Relaxed structures from a DFT study of these cases:
- HfCl4 adsorbed on a full inhibitor layer of aniline (bound by aniline + OH* → C6H6N* + H2O; 2.7 per nm²), less one molecule per cell, on amorphous TiO2 with 4.1 OH per nm²
- the reaction O-H* + HfCl4 → O-HfCl3* + HCl at a full inhibitor layer of aniline (bound by aniline + OH* → C6H6N* + H2O; 2.7 per nm²), less one molecule per cell, on amorphous TiO2 with 4.1 OH per nm²
- the reaction [C6H6N]* + HfCl4 → Cl* + [C6H6N]HfCl3* at a full inhibitor layer of aniline (bound by aniline + OH* → C6H6N* + H2O; 2.7 per nm²) on amorphous TiO2 with 4.1 OH per nm²
- the reaction [C6H6N]* + HfCl4 → Cl* + [C6H6N]HfCl3 at a full inhibitor layer of aniline (bound by aniline + OH* → C6H6N* + H2O; 2.7 per nm²), less one molecule per cell, on amorphous TiO2 with 4.1 OH per nm²
- the reaction O-H* + HfCl4 → O-HfCl3* + HCl at a full inhibitor layer of aniline (bound by aniline + OH* → C6H6N* + H2O; 2.7 per nm²) on amorphous TiO2 with 4.1 OH per nm²
- HfCl4 adsorbed on a full inhibitor layer of aniline (bound by aniline + OH* → C6H6N* + H2O; 2.7 per nm²) on amorphous TiO2 with 4.1 OH per nm²

They can include metastable forms and reference structures, such as a clean host or a free molecule. Learned potentials proposed many of the starting structures, and made any amorphous part.

A slab (C24Cl4H26HfN4O71Ti36), relaxed in r2SCAN+rVV10 with the first 47 atoms held:
166
Lattice="13 0 0 -6.5 11.2583 0 0 0 30" pbc="T T F"
O 7.145 3.862 6
O -3.152 5.491 6.403
O 4.19 3.112 6.476
O 3.922 0.177 6.751
Ti 8.773 4.061 6.781
O -2.293 8.465 6.923
O 9.6 2.466 7.042
Ti 5.65 3.967 7.07
Ti -2.344 6.75 7.475
Ti 3.905 1.723 7.724
O 5.365 5.664 7.66
Ti -2.189 10.043 7.885
O -0.652 6.258 7.987
Ti 9.406 1.253 8.396
O 8.118 4.448 8.43
O 4.618 8.38 8.356
O 4.009 11.092 8.418
O 5.609 2.754 8.466
O 7.615 0.843 8.588
O 2.293 1.978 8.579
O -0.467 9.516 8.633
O -3.709 9.711 8.83
Ti 5.281 6.845 9.042
O 4.681 0.531 9.054
O -3.212 6.684 9.059
O 7.301 7.459 9.077
O 1.489 4.777 9.332
O 6.505 10.214 9.357
Ti 4.756 9.804 9.48
Ti 6.247 1.338 9.596
Ti 8.244 5.801 9.605
Ti 0.101 5.889 9.558
Ti -5.105 9.102 9.731
O 9.809 2.031 9.945
O 3.756 6.204 9.909
Ti 1.299 1.832 10.098
Ti 0.307 9.35 10.187
O 2.165 9.78 10.227
O -0.526 1.768 10.281
O 6.402 5.481 10.282
O 0.693 7.411 10.531
Ti 2.87 4.807 10.566
O -1.097 5.112 10.661
O 4.293 3.589 10.766
O 5.373 8.192 10.752
O -0.17 11.157 10.923
O 1.778 0.325 10.963
O 6.782 2.571 11.09
Ti 10.99 1.427 11.197
O 8.909 5.057 11.164
O 1.8 3.089 11.333
O -1.361 8.969 11.293
O 4.387 10.736 11.262
Ti 5.799 4.259 11.443
O -4.381 8.731 11.412
Ti -2.448 4.963 11.843
Ti 2.675 10.144 11.952
O 10.692 3.064 12.146
O 1.941 5.525 12.1
O 8.788 0.73 12.176
O 4.649 5.605 12.318
Ti 1.519 7.306 12.279
O 3.123 8.147 12.329
Ti -2.84 8.573 12.311
Ti 5.061 7.529 12.374
O 0.95 9.342 12.433
O -2.414 6.767 12.542
Ti 2.181 0.077 12.728
Ti 7.459 1.839 12.698
Ti -0.723 10.386 12.667
O -2.67 10.556 12.771
O 6.774 6.975 12.98
O 11.964 1.206 13.091
Ti 1.827 3.392 13.209
O 6.238 3.902 13.331
O 6.28 0.717 13.487
O 5.475 9.01 13.469
O 2.127 1.648 13.567
O -5.537 10.324 13.587
O -2.23 4.762 13.812
Ti -1.491 3.012 13.872
O 0.522 6.903 13.884
O 0.228 3.677 13.969
O -3.785 8.176 14.029
Ti 7.291 8.336 14.017
O -1.046 9.112 14.039
O 3.524 10.524 14.037
Ti 5.482 10.856 13.959
O 8.317 2.673 14.128
Ti 4.686 4.993 14.138
O 3.177 4.038 14.234
H 0.501 5.97 14.154
Ti -2.972 6.449 14.412
O 4.247 6.735 14.549
O 8.478 5.646 14.906
H 7.143 0.407 15.018
Ti 7.389 4.231 15.017
O 10.714 2.347 15.324
Ti -0.152 8.225 15.335
O 1.41 9.09 15.442
H 2.315 0.308 15.6
O 7.939 0.422 15.584
O 5.805 4.892 15.631
O -1.792 6.939 15.668
O 6.69 8.011 15.675
Ti 2.853 10.168 15.683
N 5.927 10.999 15.785
Ti 8.998 1.982 15.872
H -3.18 9.361 15.983
H 5.898 9.995 15.999
C 3.254 0.237 16.131
Ti 4.966 7.42 16.108
H -0.065 2.387 16.179
H 3.426 2.365 16.386
O 4.037 8.926 16.399
C -2.693 10.248 16.363
O 8.021 3.318 16.516
C 3.869 1.398 16.59
C 0.032 0.348 16.885
Cl 0.786 6.429 16.919
C 0.24 1.73 16.979
N 9.795 0.442 17.109
C -1.489 10.139 17.059
N -0.84 8.877 17.21
H 10.791 0.575 17.279
C 5.043 1.289 17.324
C 5.607 0.041 17.561
H 4.984 5.436 17.55
H 5.538 2.172 17.714
N 4.835 6.426 17.728
Cl -2.04 4.468 17.759
Hf -1.649 6.822 17.8
H -0.016 9.018 17.795
H 6.859 9.707 17.854
C -6.037 10.784 17.943
C 0.84 2.269 18.106
Cl -3.868 7.54 18.088
H 0.026 11.225 18.124
H 0.976 3.343 18.163
H 2.617 9.343 18.229
C 9.091 0.242 18.347
H 8.968 2.343 18.811
C 2.264 10.211 18.776
C 4.43 6.674 19.034
H 5.038 8.737 19.021
C 1.072 0.074 19.058
C 8.695 1.338 19.118
C 1.257 1.449 19.15
H 3.732 4.667 19.374
C 4.59 7.942 19.606
C 3.867 5.651 19.813
H -5.085 10.676 19.849
C 1.535 10.022 19.946
H 1.728 1.879 20.024
Cl -0.814 7.089 19.995
C 7.965 1.143 20.283
H 1.299 9.015 20.267
C 1.124 11.117 20.694
H 7.662 2.002 20.869
C 4.197 8.177 20.914
C 3.475 5.897 21.118
H 4.331 9.165 21.338
H 0.547 10.969 21.599
H 3.035 5.097 21.702
C 3.636 7.16 21.679
H 3.333 7.347 22.701

A slab (C24Cl4H26HfN4O71Ti36), relaxed in r2SCAN+rVV10 with the first 47 atoms held:
166
Lattice="13 0 0 -6.5 11.2583 0 0 0 30" pbc="T T F"
O 7.145 3.862 6
O -3.152 5.491 6.403
O 4.19 3.112 6.476
O 3.922 0.177 6.751
Ti 8.773 4.061 6.781
O -2.293 8.465 6.923
O 9.6 2.466 7.042
Ti 5.65 3.967 7.07
Ti -2.344 6.75 7.475
Ti 3.905 1.723 7.724
O 5.365 5.664 7.66
Ti -2.189 10.043 7.885
O -0.652 6.258 7.987
Ti 9.406 1.253 8.396
O 8.118 4.448 8.43
O 4.618 8.38 8.356
O 4.009 11.092 8.418
O 5.609 2.754 8.466
O 7.615 0.843 8.588
O 2.293 1.978 8.579
O -0.467 9.516 8.633
O -3.709 9.711 8.83
Ti 5.281 6.845 9.042
O 4.681 0.531 9.054
O -3.212 6.684 9.059
O 7.301 7.459 9.077
O 1.489 4.777 9.332
O 6.505 10.214 9.357
Ti 4.756 9.804 9.48
Ti 6.247 1.338 9.596
Ti 8.244 5.801 9.605
Ti 0.101 5.889 9.558
Ti -5.105 9.102 9.731
O 9.809 2.031 9.945
O 3.756 6.204 9.909
Ti 1.299 1.832 10.098
Ti 0.307 9.35 10.187
O 2.165 9.78 10.227
O -0.526 1.768 10.281
O 6.402 5.481 10.282
O 0.693 7.411 10.531
Ti 2.87 4.807 10.566
O -1.097 5.112 10.661
O 4.293 3.589 10.766
O 5.373 8.192 10.752
O -0.17 11.157 10.923
O 1.778 0.325 10.963
O 6.783 2.569 11.085
Ti 10.99 1.427 11.197
O 8.908 5.055 11.163
O 1.801 3.09 11.331
O -1.363 8.971 11.289
O 4.386 10.735 11.263
Ti 5.801 4.257 11.441
O -4.378 8.734 11.41
Ti -2.449 4.964 11.842
Ti 2.675 10.142 11.951
O 10.694 3.065 12.144
O 1.943 5.526 12.1
O 8.788 0.729 12.174
O 4.655 5.606 12.322
Ti 1.519 7.306 12.279
O 3.123 8.148 12.333
Ti -2.839 8.577 12.313
Ti 5.063 7.53 12.376
O 0.948 9.343 12.432
O -2.419 6.768 12.541
Ti 2.178 0.078 12.729
Ti 7.459 1.839 12.694
Ti -0.724 10.388 12.664
O -2.671 10.564 12.767
O 6.774 6.981 12.983
O 11.963 1.205 13.093
Ti 1.828 3.395 13.205
O 6.252 3.899 13.319
O 6.282 0.715 13.487
O 5.469 9.011 13.479
O 2.12 1.651 13.567
O -5.541 10.323 13.587
O -2.238 4.762 13.812
Ti -1.491 3.016 13.87
O 0.516 6.902 13.88
O 0.227 3.687 13.961
O -3.791 8.179 14.03
Ti 7.286 8.337 14.029
O -1.063 9.102 14.025
O 3.522 10.53 14.048
Ti 5.482 10.858 13.967
O 8.327 2.663 14.126
Ti 4.693 4.989 14.141
H 0.496 5.969 14.15
O 3.181 4.039 14.229
Ti -2.98 6.452 14.411
O 4.264 6.731 14.56
O 8.468 5.656 14.903
H 7.139 0.414 15.024
Ti 7.403 4.22 15.007
O 10.725 2.349 15.326
Ti -0.165 8.225 15.329
O 1.392 9.099 15.43
H 2.274 0.278 15.607
O 7.932 0.429 15.595
O 5.811 4.834 15.627
O -1.801 6.94 15.669
O 6.679 8.013 15.686
Ti 2.835 10.175 15.686
N 5.929 11.006 15.793
Ti 9.009 1.982 15.872
H -3.197 9.344 15.989
H 5.906 10.005 16.022
C 3.217 0.22 16.13
H 0.023 2.385 16.081
Ti 4.947 7.447 16.123
H 3.374 2.351 16.372
O 4.005 8.936 16.428
C -2.715 10.237 16.361
O 8.044 3.323 16.513
C 3.827 1.388 16.576
C 0.008 0.384 16.891
C 0.26 1.761 16.928
Cl 0.781 6.437 16.907
C -1.504 10.142 17.048
N 9.793 0.443 17.112
N -0.849 8.884 17.204
H 10.79 0.562 17.283
C 5.01 1.293 17.298
H 5.065 5.424 17.445
C 5.587 0.052 17.536
H 5.501 2.184 17.677
N 4.799 6.377 17.686
Cl -2.036 4.473 17.772
Hf -1.653 6.827 17.802
H -0.025 9.03 17.787
H 6.72 9.783 17.965
C -6.131 10.858 18.002
C 0.834 2.336 18.051
H 1.003 3.407 18.063
Cl -3.874 7.537 18.093
H 0.012 11.248 18.09
H 2.552 9.375 18.263
C 9.082 0.276 18.35
H 9.013 2.386 18.785
H 3.439 4.428 18.843
C 2.22 10.261 18.797
C 4.164 6.451 18.922
C 0.957 0.182 19.112
C 8.709 1.393 19.102
C 1.184 1.554 19.147
H 4.758 8.48 19.306
C 3.477 5.34 19.432
C 4.206 7.625 19.681
H -5.252 10.815 19.947
H 1.64 2.009 20.018
Cl -0.805 7.106 19.991
C 1.468 10.111 19.958
C 7.961 1.237 20.262
H 1.192 9.116 20.286
C 2.837 5.412 20.657
C 1.078 11.227 20.686
H 7.676 2.113 20.831
C 3.569 7.684 20.912
H 2.294 4.551 21.029
C 2.876 6.584 21.406
H 3.62 8.598 21.492
H 0.483 11.109 21.583
H 2.374 6.637 22.363

A slab (C24H26N4O71Ti36), relaxed in r2SCAN+rVV10 with the first 47 atoms held:
161
Lattice="13 0 0 -6.5 11.2583 0 0 0 30" pbc="T T F"
O 7.145 3.862 6
O -3.152 5.491 6.403
O 4.19 3.112 6.476
O 3.922 0.177 6.751
Ti 8.773 4.061 6.781
O -2.293 8.465 6.923
O 9.6 2.466 7.042
Ti 5.65 3.967 7.07
Ti -2.344 6.75 7.475
Ti 3.905 1.723 7.724
O 5.365 5.664 7.66
Ti -2.189 10.043 7.885
O -0.652 6.258 7.987
Ti 9.406 1.253 8.396
O 8.118 4.448 8.43
O 4.618 8.38 8.356
O 4.009 11.092 8.418
O 5.609 2.754 8.466
O 7.615 0.843 8.588
O 2.293 1.978 8.579
O -0.467 9.516 8.633
O -3.709 9.711 8.83
Ti 5.281 6.845 9.042
O 4.681 0.531 9.054
O -3.212 6.684 9.059
O 7.301 7.459 9.077
O 1.489 4.777 9.332
O 6.505 10.214 9.357
Ti 4.756 9.804 9.48
Ti 6.247 1.338 9.596
Ti 8.244 5.801 9.605
Ti 0.101 5.889 9.558
Ti -5.105 9.102 9.731
O 9.809 2.031 9.945
O 3.756 6.204 9.909
Ti 1.299 1.832 10.098
Ti 0.307 9.35 10.187
O 2.165 9.78 10.227
O -0.526 1.768 10.281
O 6.402 5.481 10.282
O 0.693 7.411 10.531
Ti 2.87 4.807 10.566
O -1.097 5.112 10.661
O 4.293 3.589 10.766
O 5.373 8.192 10.752
O -0.17 11.157 10.923
O 1.778 0.325 10.963
O 6.791 2.579 11.064
Ti 10.989 1.42 11.197
O 8.902 5.044 11.159
O 1.808 3.087 11.332
O -1.364 8.973 11.313
O 4.395 10.722 11.275
Ti 5.808 4.254 11.438
O -4.378 8.721 11.411
Ti -2.455 4.95 11.837
Ti 2.662 10.151 11.96
O 10.706 3.05 12.139
O 1.96 5.519 12.1
O 8.784 0.737 12.158
Ti 1.529 7.307 12.287
O 3.138 8.138 12.341
Ti -2.849 8.576 12.329
O 4.69 5.601 12.354
Ti 5.069 7.513 12.368
O -2.42 6.762 12.541
O 0.948 9.352 12.453
Ti 2.142 0.078 12.73
Ti 7.461 1.864 12.679
Ti -0.748 10.408 12.655
O -2.709 10.59 12.728
O 6.812 6.987 12.986
O 11.94 1.19 13.114
Ti 1.842 3.397 13.199
O 6.312 3.884 13.309
O 6.264 0.761 13.457
O 2.107 1.648 13.573
O 5.444 8.936 13.55
O -5.59 10.304 13.569
O -2.273 4.725 13.789
Ti -1.487 2.993 13.88
O 0.219 3.704 13.922
O 0.558 6.921 13.884
Ti 5.436 10.806 13.947
H 0.313 5.988 14.001
Ti 7.301 8.326 14.047
O 3.477 10.483 14.02
O 8.379 2.64 14.115
O -3.781 8.178 14.06
O -1.138 9.238 14.057
O 3.226 3.996 14.214
Ti 4.736 4.951 14.172
Ti -2.923 6.429 14.423
O 4.251 6.668 14.627
H 7.13 0.396 14.895
Ti 7.466 4.192 15.027
O 8.523 5.626 15.013
Ti -0.343 8.229 15.331
O 10.758 2.395 15.398
O 7.884 0.366 15.52
O -1.58 6.802 15.496
O 1.389 8.885 15.535
H 0.491 2.197 15.636
O 5.871 4.771 15.639
Ti 2.714 10.07 15.64
O 6.726 7.933 15.734
Ti 9.032 1.91 15.831
N 5.899 11.006 15.767
Ti 4.989 7.478 16.1
H 5.544 10.134 16.172
O 4.04 8.991 16.362
C 0.85 1.59 16.452
O 8.1 3.225 16.533
H -3.413 8.52 16.514
C 0.348 0.297 16.628
H 2.271 7.173 16.978
N 9.739 0.377 17.083
N -0.837 8.845 17.109
H 10.751 0.39 17.183
H 2.18 3.105 17.167
C 1.805 2.098 17.317
C -3.157 8.253 17.532
H -0.036 9.206 17.623
N 4.725 6.46 17.704
C -5.683 10.792 17.708
C 2.303 6.468 17.802
H 6.95 9.78 17.841
H 7.191 0.737 17.899
H 5.527 5.923 18.021
H 0.171 6.352 17.971
H 7.873 7.595 18.003
C -1.842 8.447 17.98
C 3.545 6.023 18.286
C 2.636 11.136 18.269
C 2.278 1.327 18.375
C 1.122 6.008 18.365
C -4.128 7.759 18.389
C 1.78 0.043 18.565
C 7.789 0.128 18.564
H 4.43 10.15 18.924
H 3.029 1.73 19.044
C 3.39 10.353 19.153
C -1.558 8.188 19.332
C 1.141 5.108 19.426
C 3.555 5.112 19.354
H -4.349 10.679 19.372
H 4.507 4.758 19.738
C -3.834 7.491 19.722
H -0.543 8.323 19.689
C 0.722 10.862 19.719
C 2.366 4.669 19.916
H 0.214 4.751 19.857
H -0.321 11.064 19.932
C -2.543 7.724 20.189
C 2.812 9.834 20.3
H 8.402 7.109 20.387
C 1.475 10.084 20.59
H 2.399 3.966 20.741
H 3.409 9.225 20.967
H -2.295 7.521 21.225
H 1.024 9.675 21.485

A slab (C24Cl4H26HfN4O71Ti36), relaxed in r2SCAN+rVV10 with the first 47 atoms held:
166
Lattice="13 0 0 -6.5 11.2583 0 0 0 30" pbc="T T F"
O 7.145 3.862 6
O -3.152 5.491 6.403
O 4.19 3.112 6.476
O 3.922 0.177 6.751
Ti 8.773 4.061 6.781
O -2.293 8.465 6.923
O 9.6 2.466 7.042
Ti 5.65 3.967 7.07
Ti -2.344 6.75 7.475
Ti 3.905 1.723 7.724
O 5.365 5.664 7.66
Ti -2.189 10.043 7.885
O -0.652 6.258 7.987
Ti 9.406 1.253 8.396
O 8.118 4.448 8.43
O 4.618 8.38 8.356
O 4.009 11.092 8.418
O 5.609 2.754 8.466
O 7.615 0.843 8.588
O 2.293 1.978 8.579
O -0.467 9.516 8.633
O -3.709 9.711 8.83
Ti 5.281 6.845 9.042
O 4.681 0.531 9.054
O -3.212 6.684 9.059
O 7.301 7.459 9.077
O 1.489 4.777 9.332
O 6.505 10.214 9.357
Ti 4.756 9.804 9.48
Ti 6.247 1.338 9.596
Ti 8.244 5.801 9.605
Ti 0.101 5.889 9.558
Ti -5.105 9.102 9.731
O 9.809 2.031 9.945
O 3.756 6.204 9.909
Ti 1.299 1.832 10.098
Ti 0.307 9.35 10.187
O 2.165 9.78 10.227
O -0.526 1.768 10.281
O 6.402 5.481 10.282
O 0.693 7.411 10.531
Ti 2.87 4.807 10.566
O -1.097 5.112 10.661
O 4.293 3.589 10.766
O 5.373 8.192 10.752
O -0.17 11.157 10.923
O 1.778 0.325 10.963
O 6.791 2.575 11.083
Ti 10.99 1.413 11.192
O 8.915 5.045 11.16
O 1.789 3.082 11.337
O -1.368 8.969 11.292
O 4.393 10.732 11.26
Ti 5.8 4.259 11.439
O -4.387 8.715 11.414
Ti -2.44 4.948 11.836
Ti 2.677 10.097 11.957
O 1.961 5.473 12.111
O 8.812 0.723 12.183
O 10.713 3.055 12.151
O 4.661 5.616 12.326
Ti 1.483 7.269 12.344
Ti -2.842 8.584 12.301
Ti 5.043 7.545 12.376
O 3.121 8.161 12.376
O 0.941 9.4 12.42
O -2.421 6.761 12.533
Ti -0.727 10.437 12.636
Ti 2.183 0.114 12.733
Ti 7.497 1.836 12.674
O -2.677 10.57 12.751
O 6.774 6.982 12.99
O 11.992 1.2 13.092
Ti 1.835 3.449 13.209
O 6.254 3.92 13.331
O 6.287 0.747 13.474
O 5.492 9.018 13.479
O 2.167 1.691 13.558
O -5.52 10.338 13.595
O -2.202 4.756 13.812
O 0.546 7.021 13.837
Ti -1.462 2.995 13.873
O -3.76 8.164 14.039
Ti 7.308 8.34 14.01
O -1.057 9.185 14.046
Ti 5.496 10.857 13.974
O 8.345 2.682 14.108
O 0.258 3.645 14.064
Ti 4.705 5.003 14.139
O 3.543 10.521 14.071
O 3.19 4.058 14.26
Ti -2.942 6.431 14.385
O 4.269 6.743 14.572
O 8.52 5.648 14.911
H 7.152 0.397 14.986
Ti 7.41 4.232 14.996
Ti -0.121 8.177 15.157
O 10.735 2.327 15.316
O 1.434 9.035 15.531
H 2.346 0.071 15.63
O 7.948 0.409 15.554
O 5.839 4.892 15.629
H 0.71 5.135 15.576
O -1.718 6.903 15.674
O 6.727 8.006 15.683
Ti 2.85 10.142 15.702
Ti 9.006 1.967 15.839
N 5.944 10.994 15.803
H -3.128 9.159 16.046
H 5.881 9.992 16.014
C 3.297 0.028 16.145
Ti 5.001 7.428 16.115
H -0.008 2.361 16.22
H 3.46 2.164 16.329
O 4.073 8.925 16.431
C -2.632 10.052 16.4
O 8.033 3.303 16.493
C 3.914 1.206 16.553
Cl 1.1 5.821 16.614
C 0.054 0.32 16.91
C 0.284 1.697 17.019
N 9.792 0.443 17.109
C -1.402 9.967 17.057
N -0.735 8.711 17.229
H 10.793 0.554 17.267
C 5.107 1.124 17.259
H 4.982 5.408 17.5
C -0.809 11.147 17.512
H 5.604 2.023 17.611
Cl -2.025 4.442 17.642
N 4.833 6.391 17.714
Hf -1.719 6.806 17.752
H 0.096 8.881 17.791
H 6.83 9.668 17.867
C -6.04 10.741 17.966
H 0.126 11.098 18.05
C 0.884 2.214 18.158
H 1.036 3.284 18.233
H 2.743 9.376 18.339
C 9.1 0.268 18.357
Cl -3.821 7.511 18.408
H 8.86 2.378 18.723
C 2.341 10.245 18.85
C 4.364 6.584 19.007
C 1.071 0.008 19.091
C 8.64 1.376 19.074
H 5.069 8.61 19.15
C 1.281 1.379 19.197
H 3.556 4.599 19.189
C 3.709 5.549 19.692
Cl -0.313 6.772 19.659
C 4.547 7.809 19.661
H -5.108 10.598 19.88
C 1.608 10.073 20.02
H 1.754 1.793 20.079
C 7.906 1.198 20.24
H 1.421 9.07 20.385
C 1.128 11.178 20.71
H 7.552 2.067 20.781
C 3.25 5.74 20.985
C 4.089 7.988 20.957
H 4.246 8.942 21.446
H 2.736 4.932 21.493
C 3.436 6.96 21.628
H 0.547 11.044 21.614
H 3.079 7.106 22.639

A slab (C24Cl3H25HfN4O71Ti36), relaxed in r2SCAN+rVV10 with the first 47 atoms held:
164
Lattice="13 0 0 -6.5 11.2583 0 0 0 30" pbc="T T F"
O 7.145 3.862 6
O -3.152 5.491 6.403
O 4.19 3.112 6.476
O 3.922 0.177 6.751
Ti 8.773 4.061 6.781
O -2.293 8.465 6.923
O 9.6 2.466 7.042
Ti 5.65 3.967 7.07
Ti -2.344 6.75 7.475
Ti 3.905 1.723 7.724
O 5.365 5.664 7.66
Ti -2.189 10.043 7.885
O -0.652 6.258 7.987
Ti 9.406 1.253 8.396
O 8.118 4.448 8.43
O 4.618 8.38 8.356
O 4.009 11.092 8.418
O 5.609 2.754 8.466
O 7.615 0.843 8.588
O 2.293 1.978 8.579
O -0.467 9.516 8.633
O -3.709 9.711 8.83
Ti 5.281 6.845 9.042
O 4.681 0.531 9.054
O -3.212 6.684 9.059
O 7.301 7.459 9.077
O 1.489 4.777 9.332
O 6.505 10.214 9.357
Ti 4.756 9.804 9.48
Ti 6.247 1.338 9.596
Ti 8.244 5.801 9.605
Ti 0.101 5.889 9.558
Ti -5.105 9.102 9.731
O 9.809 2.031 9.945
O 3.756 6.204 9.909
Ti 1.299 1.832 10.098
Ti 0.307 9.35 10.187
O 2.165 9.78 10.227
O -0.526 1.768 10.281
O 6.402 5.481 10.282
O 0.693 7.411 10.531
Ti 2.87 4.807 10.566
O -1.097 5.112 10.661
O 4.293 3.589 10.766
O 5.373 8.192 10.752
O -0.17 11.157 10.923
O 1.778 0.325 10.963
O 6.794 2.576 11.079
Ti 10.989 1.41 11.191
O 8.915 5.055 11.163
O 1.803 3.084 11.325
O -1.371 8.97 11.287
O 4.39 10.728 11.258
Ti 5.799 4.259 11.44
O -4.379 8.713 11.414
Ti -2.441 4.95 11.837
Ti 2.674 10.098 11.96
O 10.698 3.056 12.142
O 1.955 5.474 12.113
O 8.807 0.722 12.183
O 4.657 5.611 12.331
Ti -2.835 8.589 12.308
Ti 1.479 7.267 12.357
Ti 5.044 7.537 12.374
O 3.114 8.151 12.374
O 0.935 9.404 12.426
O -2.41 6.763 12.546
Ti -0.734 10.459 12.622
Ti 2.174 0.119 12.736
Ti 7.505 1.852 12.674
O -2.679 10.585 12.739
O 6.776 6.976 12.99
O 11.951 1.185 13.094
Ti 1.825 3.465 13.193
O 6.263 3.917 13.327
O 6.288 0.761 13.467
O 5.485 9.001 13.486
O 2.145 1.695 13.551
O -5.534 10.33 13.583
O -2.236 4.751 13.815
Ti -1.494 2.987 13.869
O 0.575 7.026 13.882
O 0.215 3.615 13.956
O -3.756 8.158 14.049
Ti 7.309 8.334 14.01
O -1.089 9.193 14.025
Ti 5.491 10.842 13.968
O 8.363 2.695 14.102
Ti 4.701 4.996 14.145
O 3.54 10.499 14.058
O 3.194 4.046 14.255
Ti -2.935 6.429 14.394
O 4.274 6.735 14.589
H 7.175 0.407 14.933
O 8.527 5.666 14.934
Ti 7.419 4.236 14.989
Ti -0.131 8.214 15.13
O 10.731 2.333 15.348
O 7.964 0.412 15.511
O 1.435 9.041 15.529
O 5.845 4.872 15.628
O -1.67 6.881 15.692
O 6.731 8.008 15.685
Ti 2.85 10.144 15.694
Ti 9.009 1.971 15.847
H 0.35 2.283 15.798
N 5.913 11.015 15.805
H -4.417 11.063 15.773
H 3.179 1.998 16.127
Ti 5.005 7.439 16.126
H 5.831 10.038 16.102
C -3.42 11.108 16.19
H -3.27 8.983 16.324
C 3.688 1.083 16.403
O 4.071 8.932 16.445
O 8.011 3.298 16.487
C -2.772 9.927 16.509
C 0.336 1.806 16.767
C -0.095 0.482 16.885
C 4.951 1.12 16.98
C -1.471 9.956 17.015
N 9.744 0.433 17.134
H 5.438 2.068 17.186
N -0.729 8.76 17.212
C -0.887 11.197 17.284
H 10.733 0.559 17.352
H 5.123 5.428 17.493
Cl -2.213 4.486 17.73
N 4.877 6.388 17.722
Hf -1.463 6.751 17.708
H 0.132 8.996 17.699
H 0.101 11.232 17.716
H 1.116 3.524 17.767
C 0.794 2.495 17.877
C 6.486 11.114 18.142
H 2.552 9.34 18.25
H 6.196 10.072 18.233
C 8.988 0.238 18.34
Cl 0.769 6.354 18.341
H 8.798 2.339 18.773
C 2.158 10.207 18.77
C 4.405 6.506 19.02
C 8.527 1.334 19.076
C 0.845 1.88 19.123
H 4.635 8.639 19.109
C 0.451 0.552 19.247
Cl -3.007 7.614 19.231
H 4.072 4.393 19.263
C 4.315 7.755 19.647
C 4.011 5.367 19.74
C 1.351 10.019 19.888
H 1.2 2.429 19.987
H 0.51 0.049 20.204
C 7.72 1.14 20.188
H 1.113 9.01 20.204
C 0.867 11.115 20.591
H 7.361 2.001 20.74
C 3.832 7.86 20.942
C 3.531 5.482 21.034
H 3.773 8.838 21.406
H 0.227 10.969 21.451
H 3.227 4.591 21.57
C 3.433 6.729 21.645
H 3.059 6.816 22.658
